Relaxed crystal structures

Sr3NbO6 (P21/c), relaxed in r2SCAN:
{"group": "P2_1/c", "cell": {"a": 5.885, "b": 6.162, "c": 10.211, "beta": 124.61}, "sites": [["Sr", "2a", 0, 0, 0], ["Sr", "4e", 0.2222, 0.0544, 0.7414], ["Nb", "2d", 0.5, 0, 0.5], ["O", "4e", 0.1797, 0.1767, 0.4521], ["O", "4e", 0.258, 0.7353, 0.4289], ["O", "4e", 0.3923, 0.054, 0.2791]]}

K3NpO4(O2) (P21/c), relaxed in r2SCAN:
{"group": "P2_1/c", "cell": {"a": 5.374, "b": 6.542, "c": 10.989, "beta": 118.33}, "sites": [["K", "2a", 0, 0, 0], ["K", "4e", 0.2683, 0.0434, 0.7645], ["Np", "2d", 0.5, 0, 0.5], ["O", "4e", 0.0861, 0.5884, 0.0046], ["O", "4e", 0.2913, 0.0309, 0.3012], ["O", "4e", 0.4731, 0.2162, 0.0194]]}

K3NpO4(O2) (P21/c), relaxed in r2SCAN:
{"group": "P2_1/c", "cell": {"a": 9.31, "b": 8.73, "c": 8.952, "beta": 88.24}, "sites": [["K", "4e", 0.7512, -0.0078, 0.2503], ["K", "4e", 0.5409, 0.2315, 0.0057], ["K", "4e", -0.0476, 0.255, -0.014], ["Np", "4e", 0.2321, 1.0222, 0.2529], ["O", "4e", 0.4644, 0.0799, 0.2769], ["O", "4e", 0.3867, 0.221, 0.2614], ["O", "4e", 0.0343, 0.0941, 0.2235], ["O", "4e", 0.2554, 0.7967, 0.2688], ["O", "4e", 0.1954, 0.0343, 0.4604], ["O", "4e", 0.2621, 1.0078, 0.0446]]}
